Relaxed surfaces of ScMg3Rh4 (R-3m)

Miller indices refer to the conventional cell with roughly a = 4.4 Å, c = 21.8 Å. A slab's termination, or an adsorbate's site, needn't be the most stable one. Unless it was free, the lattice is the bulk crystal's, which may come from another functional.

A (11-20) slab (12 Mg, 16 Rh and 4 Sc atoms), relaxed in r2SCAN:
32
Lattice="7.6317 0 0 -2.5505 7.2034 0 0 0 21.5178" pbc="T T F"
Sc 0 0 7.44
Mg 5.032 1.804 7.366
Mg 2.541 3.602 7.402
Mg 0.049 5.399 7.366
Rh 2.503 0.867 7.58
Rh -0.032 2.672 7.568
Rh 5.113 4.531 7.568
Rh 2.578 6.336 7.58
Rh 6.355 0.89 9.627
Rh 3.805 2.701 9.625
Rh 1.276 4.502 9.625
Rh -1.274 6.313 9.627
Mg 3.816 0 9.696
Mg 1.3 1.817 9.697
Sc -1.275 3.602 9.665
Mg 3.781 5.387 9.697
Mg 5.057 1.785 11.82
Mg 2.541 3.602 11.822
Mg 0.025 5.418 11.82
Sc 0 0 11.853
Rh 2.552 0.9 11.893
Rh 0.002 2.711 11.891
Rh 5.08 4.492 11.891
Rh 2.53 6.303 11.893
Rh 6.388 0.93 13.949
Rh 3.853 2.734 13.938
Rh 1.228 4.469 13.938
Rh -1.307 6.274 13.949
Mg 3.816 0 14.116
Sc -1.275 3.602 14.078
Mg 1.324 1.798 14.152
Mg 3.757 5.406 14.152

A (11-20) slab with O added as an adsorbate (12 Mg, 1 O, 16 Rh and 4 Sc atoms), relaxed in r2SCAN with the first 16 atoms held:
33
Lattice="7.6317 0 0 -2.5505 7.2034 0 0 0 21.5178" pbc="T T F"
Mg 5.032 1.804 6.116
Mg 0.049 5.399 6.116
Sc 0 0 6.19
Mg 2.541 3.602 6.152
Rh 2.503 0.867 6.33
Rh -0.032 2.672 6.318
Rh 5.113 4.531 6.318
Rh 2.578 6.336 6.33
Mg 3.816 0 8.446
Rh 6.355 0.89 8.377
Mg 1.3 1.817 8.447
Rh 3.805 2.701 8.375
Sc -1.275 3.602 8.415
Rh 1.276 4.502 8.375
Mg 3.781 5.387 8.447
Rh -1.274 6.313 8.377
Mg 2.531 3.602 10.546
Mg 5.061 1.769 10.556
Rh -0.01 2.698 10.634
Rh 5.085 4.47 10.618
Mg 0.016 5.412 10.582
Rh 2.537 6.277 10.649
Sc 5.073 7.195 10.602
Rh 2.54 0.9 10.652
Rh 3.732 2.603 12.622
Rh 6.328 0.879 12.681
Rh 1.236 4.398 12.655
Rh -1.308 6.295 12.687
Mg 1.225 7.135 12.846
Mg 1.256 1.746 12.892
Sc 6.272 3.533 12.973
Mg 3.719 5.344 12.993
O 5.365 4.947 13.93

A (11-20) slab with O added as an adsorbate (12 Mg, 1 O, 16 Rh and 4 Sc atoms), relaxed in r2SCAN with the first 16 atoms held:
33
Lattice="7.6317 0 0 -2.5505 7.2034 0 0 0 21.5178" pbc="T T F"
Mg 5.032 1.804 6.116
Mg 0.049 5.399 6.116
Sc 0 0 6.19
Mg 2.541 3.602 6.152
Rh 2.503 0.867 6.33
Rh -0.032 2.672 6.318
Rh 5.113 4.531 6.318
Rh 2.578 6.336 6.33
Mg 3.816 0 8.446
Rh 6.355 0.89 8.377
Mg 1.3 1.817 8.447
Rh 3.805 2.701 8.375
Sc -1.275 3.602 8.415
Rh 1.276 4.502 8.375
Mg 3.781 5.387 8.447
Rh -1.274 6.313 8.377
Mg 2.561 3.604 10.54
Sc 0.003 0.014 10.558
Mg 5.057 1.792 10.587
Rh -0.005 2.715 10.649
Rh 5.089 4.489 10.643
Mg 0.033 5.426 10.58
Rh 2.545 0.934 10.663
Rh 2.564 6.316 10.659
Rh 1.32 4.381 12.659
Rh -1.422 6.331 12.679
Rh 6.245 0.847 12.794
Rh 3.781 2.608 12.771
Mg 1.246 1.752 12.904
Sc -1.192 3.728 12.898
Mg 3.745 5.352 12.876
Mg 1.153 7.053 12.88
O 5.435 2.349 13.875

A (11-20) slab with CO added as an adsorbate (1 C, 12 Mg, 1 O, 16 Rh and 4 Sc atoms), relaxed in r2SCAN with the first 16 atoms held:
34
Lattice="7.6317 0 0 -2.5505 7.2034 0 0 0 21.5178" pbc="T T F"
Mg 5.032 1.804 6.116
Mg 0.049 5.399 6.116
Sc 0 0 6.19
Mg 2.541 3.602 6.152
Rh 2.503 0.867 6.33
Rh -0.032 2.672 6.318
Rh 5.113 4.531 6.318
Rh 2.578 6.336 6.33
Mg 3.816 0 8.446
Rh 6.355 0.89 8.377
Mg 1.3 1.817 8.447
Rh 3.805 2.701 8.375
Sc -1.275 3.602 8.415
Rh 1.276 4.502 8.375
Mg 3.781 5.387 8.447
Rh -1.274 6.313 8.377
Mg 5.069 1.776 10.545
Mg 0.01 5.427 10.545
Sc 7.631 -0.001 10.587
Rh 2.554 0.898 10.649
Mg 2.54 3.601 10.58
Rh 2.526 6.305 10.649
Rh -0.009 2.712 10.66
Rh 5.089 4.49 10.66
Rh 3.951 2.678 12.673
Rh 1.127 4.524 12.673
Rh 6.452 0.85 12.823
Rh -1.374 6.353 12.824
Mg 1.386 1.883 12.887
Sc -1.274 3.602 12.875
Mg 3.693 5.319 12.887
Mg 1.264 7.203 12.876
C 7.63 0 14.194
O 5.073 7.201 15.379

A (11-20) slab with CO added as an adsorbate (1 C, 12 Mg, 1 O, 16 Rh and 4 Sc atoms), relaxed in r2SCAN with the first 16 atoms held:
34
Lattice="7.6317 0 0 -2.5505 7.2034 0 0 0 21.5178" pbc="T T F"
Mg 5.032 1.804 6.116
Mg 0.049 5.399 6.116
Sc 0 0 6.19
Mg 2.541 3.602 6.152
Rh 2.503 0.867 6.33
Rh -0.032 2.672 6.318
Rh 5.113 4.531 6.318
Rh 2.578 6.336 6.33
Mg 3.816 0 8.446
Rh 6.355 0.89 8.377
Mg 1.3 1.817 8.447
Rh 3.805 2.701 8.375
Sc -1.275 3.602 8.415
Rh 1.276 4.502 8.375
Mg 3.781 5.387 8.447
Rh -1.274 6.313 8.377
Sc 0.004 0.001 10.592
Rh 2.565 0.923 10.646
Mg 5.065 1.781 10.58
Rh 0.003 2.711 10.646
Mg 2.53 3.609 10.571
Mg 0.031 5.425 10.561
Rh 2.535 6.305 10.648
Rh 5.073 4.47 10.652
Rh 6.422 0.901 12.7
Rh 1.204 4.486 12.7
Rh -1.301 6.275 12.675
Sc -1.244 3.624 12.826
Mg 3.826 0.013 12.871
Mg 1.327 1.798 12.91
Rh 3.817 2.714 12.869
Mg 3.759 5.391 12.893
C 3.867 2.799 14.704
O 3.898 2.832 15.861

A (11-20) slab with CO added as an adsorbate (1 C, 12 Mg, 1 O, 16 Rh and 4 Sc atoms), relaxed in r2SCAN with the first 16 atoms held:
34
Lattice="7.6317 0 0 -2.5505 7.2034 0 0 0 21.5178" pbc="T T F"
Mg 5.032 1.804 6.116
Mg 0.049 5.399 6.116
Sc 0 0 6.19
Mg 2.541 3.602 6.152
Rh 2.503 0.867 6.33
Rh -0.032 2.672 6.318
Rh 5.113 4.531 6.318
Rh 2.578 6.336 6.33
Mg 3.816 0 8.446
Rh 6.355 0.89 8.377
Mg 1.3 1.817 8.447
Rh 3.805 2.701 8.375
Sc -1.275 3.602 8.415
Rh 1.276 4.502 8.375
Mg 3.781 5.387 8.447
Rh -1.274 6.313 8.377
Mg 2.534 3.601 10.507
Sc -2.539 7.187 10.523
Mg 5.058 1.793 10.581
Mg 0.032 5.415 10.571
Rh 2.539 0.898 10.659
Rh -0.018 2.696 10.691
Rh 5.08 4.476 10.693
Rh 2.538 6.311 10.663
Rh 1.337 4.415 12.65
Rh -1.39 6.353 12.673
Rh 6.258 0.891 12.792
Rh 3.795 2.64 12.753
Mg 1.26 1.773 12.919
Mg 3.764 5.386 12.913
Mg 1.19 7.112 12.936
Sc -1.12 3.816 12.971
C 5.201 2.081 13.942
O 5.741 2.734 14.838

A (01-18) slab (12 Mg, 16 Rh and 4 Sc atoms), relaxed in r2SCAN:
32
Lattice="4.4119 0 0 0 12.4726 0 0 0 21.5817" pbc="T T F"
Mg 0 3.072 7.354
Mg 0 9.4 7.429
Mg 0 12.448 7.431
Sc 0 6.26 7.495
Rh 2.206 1.565 7.628
Rh 2.206 4.668 7.581
Rh 2.206 7.803 7.6
Rh 2.206 10.886 7.642
Rh 0 4.688 9.641
Rh 0 7.778 9.636
Rh 0 1.552 9.656
Sc 2.206 3.111 9.704
Mg 2.206 9.341 9.744
Rh 0 10.903 9.675
Mg 2.206 12.438 9.712
Mg 2.206 6.255 9.751
Mg 0 6.228 11.837
Mg 0 9.314 11.83
Rh 2.206 1.545 11.926
Mg 0 3.132 11.87
Rh 2.206 4.666 11.907
Rh 2.206 7.792 11.946
Rh 2.206 10.881 11.941
Sc 0 12.459 11.877
Rh 0 4.683 13.94
Rh 0 1.532 13.953
Rh 0 7.766 13.981
Rh 0 10.902 14.001
Sc 2.206 9.31 14.086
Mg 2.206 0.025 14.227
Mg 2.206 3.122 14.151
Mg 2.206 6.17 14.153

A (01-18) slab with O added as an adsorbate (24 Mg, 1 O, 32 Rh and 8 Sc atoms), relaxed in r2SCAN with the first 32 atoms held:
65
Lattice="8.8237 0 0 0 12.4726 0 0 0 21.5817" pbc="T T F"
Mg 0 3.072 6.104
Mg 4.412 3.072 6.104
Sc 0 6.26 6.245
Sc 4.412 6.26 6.245
Mg 0 9.4 6.179
Mg 4.412 9.4 6.179
Mg 0 12.448 6.181
Mg 4.412 12.448 6.181
Rh 2.206 4.668 6.331
Rh 6.618 4.668 6.331
Rh 2.206 1.565 6.378
Rh 6.618 1.565 6.378
Rh 2.206 7.803 6.35
Rh 6.618 7.803 6.35
Rh 2.206 10.886 6.392
Rh 6.618 10.886 6.392
Rh 0 1.552 8.406
Rh 4.412 1.552 8.406
Rh 0 4.688 8.391
Rh 4.412 4.688 8.391
Rh 0 7.778 8.386
Rh 4.412 7.778 8.386
Rh 0 10.903 8.425
Rh 4.412 10.903 8.425
Sc 2.206 3.111 8.454
Sc 6.618 3.111 8.454
Mg 2.206 6.255 8.501
Mg 6.618 6.255 8.501
Mg 2.206 9.341 8.494
Mg 6.618 9.341 8.494
Mg 2.206 12.438 8.462
Mg 6.618 12.438 8.462
Mg 4.412 3.126 10.548
Mg 0 6.224 10.479
Sc 0 12.47 10.538
Mg 0 3.126 10.619
Mg 4.412 6.235 10.626
Mg 0 9.31 10.586
Mg 4.412 9.317 10.579
Rh 2.212 1.549 10.684
Rh 6.612 1.549 10.684
Rh 2.204 4.664 10.674
Rh 6.62 4.664 10.674
Rh 2.184 7.799 10.746
Rh 6.64 7.799 10.746
Rh 2.186 10.879 10.74
Rh 6.637 10.879 10.74
Sc 4.412 12.447 10.651
Rh 0 4.82 12.619
Rh 0 1.418 12.671
Rh 4.412 1.696 12.688
Rh 4.412 4.483 12.681
Rh 0 7.375 12.746
Rh 4.412 7.911 12.751
Rh 4.412 10.8 12.754
Rh 0 11.274 12.803
Mg 2.076 3.121 12.92
Mg 6.748 3.121 12.92
Mg 2.396 6.153 12.932
Mg 6.428 6.153 12.932
Sc 2.014 9.315 12.944
Sc 6.809 9.315 12.944
Mg 2.362 0.054 13.002
Mg 6.462 0.054 13.002
O 0 9.31 13.513

A (01-18) slab with O added as an adsorbate (24 Mg, 1 O, 32 Rh and 8 Sc atoms), relaxed in r2SCAN with the first 32 atoms held:
65
Lattice="8.8237 0 0 0 12.4726 0 0 0 21.5817" pbc="T T F"
Mg 0 3.072 6.104
Mg 4.412 3.072 6.104
Sc 0 6.26 6.245
Sc 4.412 6.26 6.245
Mg 0 9.4 6.179
Mg 4.412 9.4 6.179
Mg 0 12.448 6.181
Mg 4.412 12.448 6.181
Rh 2.206 4.668 6.331
Rh 6.618 4.668 6.331
Rh 2.206 1.565 6.378
Rh 6.618 1.565 6.378
Rh 2.206 7.803 6.35
Rh 6.618 7.803 6.35
Rh 2.206 10.886 6.392
Rh 6.618 10.886 6.392
Rh 0 1.552 8.406
Rh 4.412 1.552 8.406
Rh 0 4.688 8.391
Rh 4.412 4.688 8.391
Rh 0 7.778 8.386
Rh 4.412 7.778 8.386
Rh 0 10.903 8.425
Rh 4.412 10.903 8.425
Sc 2.206 3.111 8.454
Sc 6.618 3.111 8.454
Mg 2.206 6.255 8.501
Mg 6.618 6.255 8.501
Mg 2.206 9.341 8.494
Mg 6.618 9.341 8.494
Mg 2.206 12.438 8.462
Mg 6.618 12.438 8.462
Mg 0.007 3.136 10.599
Mg 4.413 3.131 10.627
Mg 0.01 6.224 10.586
Mg 4.413 6.23 10.567
Mg 0.011 9.321 10.591
Mg 4.417 9.302 10.585
Sc 0.007 12.464 10.64
Sc 4.41 12.462 10.618
Rh 2.211 1.529 10.696
Rh 6.626 1.554 10.668
Rh 2.212 4.663 10.652
Rh 6.62 4.665 10.653
Rh 2.213 7.799 10.695
Rh 6.63 7.784 10.686
Rh 2.22 10.87 10.672
Rh 6.627 10.885 10.688
Rh 4.433 1.508 12.696
Rh 0.005 1.612 12.684
Rh 0.022 4.644 12.686
Rh 4.432 4.726 12.684
Rh 0.016 7.75 12.705
Rh 4.462 7.71 12.718
Rh 4.533 10.902 12.715
Rh 8.783 10.894 12.738
Sc 6.64 9.318 12.847
Mg 2.261 3.127 12.9
Mg 6.597 3.132 12.901
Mg 2.201 6.176 12.889
Mg 6.671 6.166 12.899
Mg 6.666 0.041 12.953
Sc 2.297 9.339 13.011
Mg 2.214 0.034 13.101
O 1.627 10.878 13.972

A (01-18) slab with O added as an adsorbate (24 Mg, 1 O, 32 Rh and 8 Sc atoms), relaxed in r2SCAN with the first 32 atoms held:
65
Lattice="8.8237 0 0 0 12.4726 0 0 0 21.5817" pbc="T T F"
Mg 0 3.072 6.104
Mg 4.412 3.072 6.104
Sc 0 6.26 6.245
Sc 4.412 6.26 6.245
Mg 0 9.4 6.179
Mg 4.412 9.4 6.179
Mg 0 12.448 6.181
Mg 4.412 12.448 6.181
Rh 2.206 4.668 6.331
Rh 6.618 4.668 6.331
Rh 2.206 1.565 6.378
Rh 6.618 1.565 6.378
Rh 2.206 7.803 6.35
Rh 6.618 7.803 6.35
Rh 2.206 10.886 6.392
Rh 6.618 10.886 6.392
Rh 0 1.552 8.406
Rh 4.412 1.552 8.406
Rh 0 4.688 8.391
Rh 4.412 4.688 8.391
Rh 0 7.778 8.386
Rh 4.412 7.778 8.386
Rh 0 10.903 8.425
Rh 4.412 10.903 8.425
Sc 2.206 3.111 8.454
Sc 6.618 3.111 8.454
Mg 2.206 6.255 8.501
Mg 6.618 6.255 8.501
Mg 2.206 9.341 8.494
Mg 6.618 9.341 8.494
Mg 2.206 12.438 8.462
Mg 6.618 12.438 8.462
Mg 0.006 3.122 10.587
Mg 4.412 3.135 10.633
Rh 6.628 4.659 10.649
Mg 0.002 6.231 10.603
Mg 4.404 6.223 10.566
Mg 0.009 9.311 10.587
Mg 4.413 9.331 10.585
Sc 0.01 12.459 10.632
Sc 4.414 12.458 10.613
Rh 2.211 1.549 10.674
Rh 6.623 1.547 10.673
Rh 2.203 4.681 10.685
Rh 2.217 7.803 10.677
Rh 6.615 7.783 10.69
Rh 2.214 10.882 10.693
Rh 6.63 10.885 10.688
Rh 4.429 1.486 12.706
Rh 0.021 1.593 12.702
Rh 0.015 4.569 12.665
Rh 4.438 4.733 12.678
Rh 4.549 7.746 12.685
Rh 8.782 7.795 12.719
Rh 0.015 10.914 12.721
Rh 4.463 10.968 12.745
Mg 2.281 3.117 12.906
Mg 6.579 3.11 12.9
Mg 6.696 6.15 12.886
Sc 6.632 9.302 12.859
Mg 2.192 0.027 12.971
Mg 6.676 0.035 12.974
Mg 2.194 6.176 13.028
Sc 2.318 9.291 13.001
O 1.615 7.778 13.966

A (01-18) slab (24 Mg, 32 Rh and 8 Sc atoms), relaxed in r2SCAN with the first 32 atoms held:
64
Lattice="8.8237 0 0 0 12.4726 0 0 0 21.5817" pbc="T T F"
Mg 0 3.072 6.104
Mg 4.412 3.072 6.104
Sc 0 6.26 6.245
Sc 4.412 6.26 6.245
Mg 0 9.4 6.179
Mg 4.412 9.4 6.179
Mg 0 12.448 6.181
Mg 4.412 12.448 6.181
Rh 2.206 4.668 6.331
Rh 6.618 4.668 6.331
Rh 2.206 1.565 6.378
Rh 6.618 1.565 6.378
Rh 2.206 7.803 6.35
Rh 6.618 7.803 6.35
Rh 2.206 10.886 6.392
Rh 6.618 10.886 6.392
Rh 0 1.552 8.406
Rh 4.412 1.552 8.406
Rh 0 4.688 8.391
Rh 4.412 4.688 8.391
Rh 0 7.778 8.386
Rh 4.412 7.778 8.386
Rh 0 10.903 8.425
Rh 4.412 10.903 8.425
Sc 2.206 3.111 8.454
Sc 6.618 3.111 8.454
Mg 2.206 6.255 8.501
Mg 6.618 6.255 8.501
Mg 2.206 9.341 8.494
Mg 6.618 9.341 8.494
Mg 2.206 12.438 8.462
Mg 6.618 12.438 8.462
Mg 0 3.13 10.625
Mg 4.412 3.13 10.618
Mg 0 6.229 10.58
Mg 4.412 6.228 10.589
Mg 0 9.314 10.581
Mg 4.412 9.315 10.578
Sc 0 12.458 10.625
Sc 4.412 12.455 10.628
Rh 2.208 1.544 10.676
Rh 6.616 1.544 10.676
Rh 2.206 4.666 10.656
Rh 6.617 4.666 10.656
Rh 2.206 7.792 10.696
Rh 6.618 7.792 10.696
Rh 2.206 10.88 10.693
Rh 6.618 10.88 10.693
Rh 0 1.52 12.703
Rh 4.412 1.528 12.7
Rh 0 4.697 12.687
Rh 4.412 4.676 12.688
Rh 0 7.757 12.727
Rh 4.412 7.776 12.727
Sc 2.198 9.309 12.841
Sc 6.625 9.309 12.841
Rh 0 10.905 12.75
Rh 4.412 10.895 12.751
Mg 2.202 3.121 12.899
Mg 6.622 3.121 12.899
Mg 2.214 6.169 12.901
Mg 6.609 6.169 12.901
Mg 2.209 0.025 12.976
Mg 6.615 0.025 12.976

A (01-18) slab with CO added as an adsorbate (1 C, 24 Mg, 1 O, 32 Rh and 8 Sc atoms), relaxed in r2SCAN with the first 32 atoms held:
66
Lattice="8.8237 0 0 0 12.4726 0 0 0 21.5817" pbc="T T F"
Mg 0 3.072 6.104
Mg 4.412 3.072 6.104
Sc 0 6.26 6.245
Sc 4.412 6.26 6.245
Mg 0 9.4 6.179
Mg 4.412 9.4 6.179
Mg 0 12.448 6.181
Mg 4.412 12.448 6.181
Rh 2.206 4.668 6.331
Rh 6.618 4.668 6.331
Rh 2.206 1.565 6.378
Rh 6.618 1.565 6.378
Rh 2.206 7.803 6.35
Rh 6.618 7.803 6.35
Rh 2.206 10.886 6.392
Rh 6.618 10.886 6.392
Rh 0 1.552 8.406
Rh 4.412 1.552 8.406
Rh 0 4.688 8.391
Rh 4.412 4.688 8.391
Rh 0 7.778 8.386
Rh 4.412 7.778 8.386
Rh 0 10.903 8.425
Rh 4.412 10.903 8.425
Sc 2.206 3.111 8.454
Sc 6.618 3.111 8.454
Mg 2.206 6.255 8.501
Mg 6.618 6.255 8.501
Mg 2.206 9.341 8.494
Mg 6.618 9.341 8.494
Mg 2.206 12.438 8.462
Mg 6.618 12.438 8.462
Mg 0.003 3.137 10.628
Mg 4.414 3.117 10.6
Mg 0.002 6.219 10.598
Mg 4.414 6.23 10.595
Mg 0.002 9.312 10.575
Mg 4.414 9.324 10.565
Sc 0.003 12.461 10.625
Sc 4.414 12.459 10.626
Rh 2.211 1.543 10.677
Rh 6.619 1.543 10.676
Rh 2.216 4.66 10.662
Rh 6.614 4.66 10.662
Rh 2.207 7.798 10.704
Rh 6.621 7.798 10.704
Rh 2.206 10.881 10.694
Rh 6.623 10.881 10.694
Rh 0.003 1.539 12.704
Rh 4.415 1.543 12.697
Rh 4.415 4.607 12.676
Rh 4.415 7.833 12.718
Rh 0.003 10.878 12.734
Rh 4.415 10.906 12.746
Rh 0.003 4.784 12.833
Rh 0.003 7.67 12.817
Sc 2.22 9.325 12.847
Sc 6.609 9.325 12.846
Mg 2.184 3.113 12.906
Mg 6.646 3.113 12.906
Mg 2.301 6.169 12.882
Mg 6.528 6.17 12.881
Mg 2.2 0.029 12.986
Mg 6.63 0.029 12.986
C 0.002 6.211 14.199
O 0 6.237 15.385

A (01-18) slab with CO added as an adsorbate (1 C, 24 Mg, 1 O, 32 Rh and 8 Sc atoms), relaxed in r2SCAN with the first 32 atoms held:
66
Lattice="8.8237 0 0 0 12.4726 0 0 0 21.5817" pbc="T T F"
Mg 0 3.072 6.104
Mg 4.412 3.072 6.104
Sc 0 6.26 6.245
Sc 4.412 6.26 6.245
Mg 0 9.4 6.179
Mg 4.412 9.4 6.179
Mg 0 12.448 6.181
Mg 4.412 12.448 6.181
Rh 2.206 4.668 6.331
Rh 6.618 4.668 6.331
Rh 2.206 1.565 6.378
Rh 6.618 1.565 6.378
Rh 2.206 7.803 6.35
Rh 6.618 7.803 6.35
Rh 2.206 10.886 6.392
Rh 6.618 10.886 6.392
Rh 0 1.552 8.406
Rh 4.412 1.552 8.406
Rh 0 4.688 8.391
Rh 4.412 4.688 8.391
Rh 0 7.778 8.386
Rh 4.412 7.778 8.386
Rh 0 10.903 8.425
Rh 4.412 10.903 8.425
Sc 2.206 3.111 8.454
Sc 6.618 3.111 8.454
Mg 2.206 6.255 8.501
Mg 6.618 6.255 8.501
Mg 2.206 9.341 8.494
Mg 6.618 9.341 8.494
Mg 2.206 12.438 8.462
Mg 6.618 12.438 8.462
Mg 0 3.129 10.604
Mg 4.412 3.132 10.632
Mg 0 6.213 10.607
Mg 4.412 6.236 10.564
Mg 0 9.324 10.586
Mg 4.412 9.311 10.576
Sc 0 12.457 10.636
Sc 4.412 12.458 10.615
Rh 2.206 1.543 10.676
Rh 6.617 1.543 10.676
Rh 2.205 4.667 10.662
Rh 6.618 4.667 10.663
Rh 2.184 7.793 10.715
Rh 6.64 7.793 10.715
Rh 2.207 10.878 10.696
Rh 6.616 10.878 10.696
Rh 4.412 1.489 12.703
Rh 0 1.571 12.692
Rh -0.001 4.59 12.698
Rh 4.412 4.747 12.677
Rh 4.411 7.736 12.709
Rh -0.001 10.914 12.747
Sc 2.261 9.319 12.849
Rh 4.412 10.931 12.752
Mg 2.252 3.118 12.904
Mg 6.571 3.118 12.904
Mg 2.152 6.168 12.909
Mg 6.671 6.168 12.911
Rh 0 7.793 12.904
Sc 6.563 9.319 12.85
Mg 2.178 0.031 12.982
Mg 6.645 0.032 12.982
C 0.011 7.838 14.74
O 0.019 7.868 15.898

A (01-18) slab with CO added as an adsorbate (1 C, 24 Mg, 1 O, 32 Rh and 8 Sc atoms), relaxed in r2SCAN with the first 32 atoms held:
66
Lattice="8.8237 0 0 0 12.4726 0 0 0 21.5817" pbc="T T F"
Mg 0 3.072 6.104
Mg 4.412 3.072 6.104
Sc 0 6.26 6.245
Sc 4.412 6.26 6.245
Mg 0 9.4 6.179
Mg 4.412 9.4 6.179
Mg 0 12.448 6.181
Mg 4.412 12.448 6.181
Rh 2.206 4.668 6.331
Rh 6.618 4.668 6.331
Rh 2.206 1.565 6.378
Rh 6.618 1.565 6.378
Rh 2.206 7.803 6.35
Rh 6.618 7.803 6.35
Rh 2.206 10.886 6.392
Rh 6.618 10.886 6.392
Rh 0 1.552 8.406
Rh 4.412 1.552 8.406
Rh 0 4.688 8.391
Rh 4.412 4.688 8.391
Rh 0 7.778 8.386
Rh 4.412 7.778 8.386
Rh 0 10.903 8.425
Rh 4.412 10.903 8.425
Sc 2.206 3.111 8.454
Sc 6.618 3.111 8.454
Mg 2.206 6.255 8.501
Mg 6.618 6.255 8.501
Mg 2.206 9.341 8.494
Mg 6.618 9.341 8.494
Mg 2.206 12.438 8.462
Mg 6.618 12.438 8.462
Mg 0.005 6.214 10.536
Sc 0.001 0.017 10.57
Mg 4.413 3.128 10.607
Mg 8.817 3.133 10.636
Mg 4.403 6.217 10.569
Mg 0.005 9.313 10.599
Mg 4.404 9.317 10.575
Sc 4.405 12.462 10.609
Rh 2.206 1.548 10.672
Rh 6.608 1.541 10.675
Rh 2.207 4.657 10.65
Rh 6.609 4.67 10.657
Rh 2.194 7.799 10.748
Rh 6.616 7.785 10.723
Rh 2.187 10.871 10.745
Rh 6.623 10.883 10.719
Rh 4.398 1.547 12.694
Rh 8.806 1.458 12.69
Rh 4.387 4.652 12.681
Rh 8.801 4.759 12.667
Rh 4.408 7.707 12.718
Rh 4.415 10.958 12.75
Rh 8.755 7.742 12.781
Rh 8.759 10.861 12.829
Mg 2.146 3.116 12.903
Mg 6.644 3.116 12.897
Mg 2.202 6.147 12.891
Mg 6.57 6.136 12.939
Sc 6.499 9.305 12.879
Mg 2.195 0.036 12.954
Mg 6.595 0.041 13.003
Sc 2.413 9.307 13
C 0.197 9.256 13.95
O 1.067 9.317 14.832

A (11-20) slab with O2H added as an adsorbate (1 H, 12 Mg, 2 O, 16 Rh and 4 Sc atoms), relaxed in r2SCAN with the first 16 atoms held:
35
Lattice="7.6317 0 0 -2.5505 7.2034 0 0 0 21.5178" pbc="T T F"
Mg 5.032 1.804 6.116
Mg 0.049 5.399 6.116
Sc 0 0 6.19
Mg 2.541 3.602 6.152
Rh 2.503 0.867 6.33
Rh -0.032 2.672 6.318
Rh 5.113 4.531 6.318
Rh 2.578 6.336 6.33
Mg 3.816 0 8.446
Rh 6.355 0.89 8.377
Mg 1.3 1.817 8.447
Rh 3.805 2.701 8.375
Sc -1.275 3.602 8.415
Rh 1.276 4.502 8.375
Mg 3.781 5.387 8.447
Rh -1.274 6.313 8.377
Mg 5.044 1.779 10.536
Rh -0.027 2.702 10.623
Mg 2.529 3.598 10.557
Rh 5.084 4.464 10.636
Mg 0.023 5.393 10.586
Sc 5.069 7.191 10.58
Rh 2.511 0.873 10.666
Rh 2.53 6.282 10.652
Rh 6.267 0.839 12.622
Rh 3.777 2.567 12.616
Rh 1.271 4.448 12.677
Rh -1.305 6.342 12.653
Mg 3.731 5.341 12.895
Mg 1.221 7.111 12.864
Mg 1.26 1.74 13.014
Sc 6.284 3.552 13.086
O 0.306 3.127 13.961
O 5.245 5.023 14.174
H 5.394 5.348 15.065

A (11-20) slab with O2H added as an adsorbate (1 H, 12 Mg, 2 O, 16 Rh and 4 Sc atoms), relaxed in r2SCAN with the first 16 atoms held:
35
Lattice="7.6317 0 0 -2.5505 7.2034 0 0 0 21.5178" pbc="T T F"
Mg 5.032 1.804 6.116
Mg 0.049 5.399 6.116
Sc 0 0 6.19
Mg 2.541 3.602 6.152
Rh 2.503 0.867 6.33
Rh -0.032 2.672 6.318
Rh 5.113 4.531 6.318
Rh 2.578 6.336 6.33
Mg 3.816 0 8.446
Rh 6.355 0.89 8.377
Mg 1.3 1.817 8.447
Rh 3.805 2.701 8.375
Sc -1.275 3.602 8.415
Rh 1.276 4.502 8.375
Mg 3.781 5.387 8.447
Rh -1.274 6.313 8.377
Sc 7.63 0 10.589
Rh 2.558 0.886 10.642
Mg 5.059 1.785 10.567
Rh 0.009 2.703 10.647
Mg 2.54 3.6 10.573
Rh 5.072 4.482 10.641
Mg 0.024 5.412 10.556
Rh 2.516 6.311 10.651
Rh 6.412 0.906 12.67
Rh 3.904 2.79 12.687
Rh 1.206 4.495 12.673
Rh -1.336 6.195 12.677
Sc 6.351 3.593 12.845
Mg 1.302 1.797 12.938
Mg 3.741 5.404 12.898
Mg 1.274 7.183 12.944
O 2.943 1.414 14.044
O 2.985 1.62 15.517
H 3.171 2.57 15.536

A (01-18) slab with O2H added as an adsorbate (1 H, 24 Mg, 2 O, 32 Rh and 8 Sc atoms), relaxed in r2SCAN with the first 32 atoms held:
67
Lattice="8.8237 0 0 0 12.4726 0 0 0 21.5817" pbc="T T F"
Mg 0 3.072 6.104
Mg 4.412 3.072 6.104
Sc 0 6.26 6.245
Sc 4.412 6.26 6.245
Mg 0 9.4 6.179
Mg 4.412 9.4 6.179
Mg 0 12.448 6.181
Mg 4.412 12.448 6.181
Rh 2.206 4.668 6.331
Rh 6.618 4.668 6.331
Rh 2.206 1.565 6.378
Rh 6.618 1.565 6.378
Rh 2.206 7.803 6.35
Rh 6.618 7.803 6.35
Rh 2.206 10.886 6.392
Rh 6.618 10.886 6.392
Rh 0 1.552 8.406
Rh 4.412 1.552 8.406
Rh 0 4.688 8.391
Rh 4.412 4.688 8.391
Rh 0 7.778 8.386
Rh 4.412 7.778 8.386
Rh 0 10.903 8.425
Rh 4.412 10.903 8.425
Sc 2.206 3.111 8.454
Sc 6.618 3.111 8.454
Mg 2.206 6.255 8.501
Mg 6.618 6.255 8.501
Mg 2.206 9.341 8.494
Mg 6.618 9.341 8.494
Mg 2.206 12.438 8.462
Mg 6.618 12.438 8.462
Mg 0.002 3.121 10.603
Mg 4.4 3.14 10.611
Rh 6.619 4.658 10.647
Mg 0 6.232 10.591
Mg 4.397 6.22 10.569
Mg 4.403 9.33 10.589
Mg 8.821 9.306 10.586
Sc 0.003 12.461 10.622
Sc 4.403 12.461 10.633
Rh 2.2 1.53 10.688
Rh 6.608 1.554 10.662
Rh 2.194 4.676 10.668
Rh 2.205 7.814 10.707
Rh 6.616 7.777 10.687
Rh 2.192 10.866 10.67
Rh 6.613 10.892 10.687
Rh 8.801 1.547 12.696
Rh 4.404 1.58 12.685
Rh 8.78 4.621 12.668
Rh 4.381 4.692 12.682
Rh 4.487 7.735 12.671
Rh 8.665 7.767 12.715
Rh 4.462 10.91 12.737
Rh 8.716 10.907 12.705
Mg 6.59 0.044 12.945
Mg 2.188 3.124 12.893
Mg 6.585 3.117 12.897
Mg 6.604 6.141 12.904
Mg 2.158 6.181 12.936
Sc 6.585 9.32 12.869
Mg 2.178 0.032 13.078
Sc 2.165 9.308 13.118
O 2.797 10.906 13.982
O 1.546 7.63 14.219
H 1.257 7.528 15.128
